Relaxed crystal structures

Ni2ZnSn (Fm-3m), relaxed in r2SCAN:
{"group": "Fm-3m", "cell": {"a": 5.988}, "sites": [["Ni", "8c", 0.25, 0.25, 0.25], ["Zn", "4a", 0, 0, 0], ["Sn", "4b", 0.5, 0.5, 0.5]]}
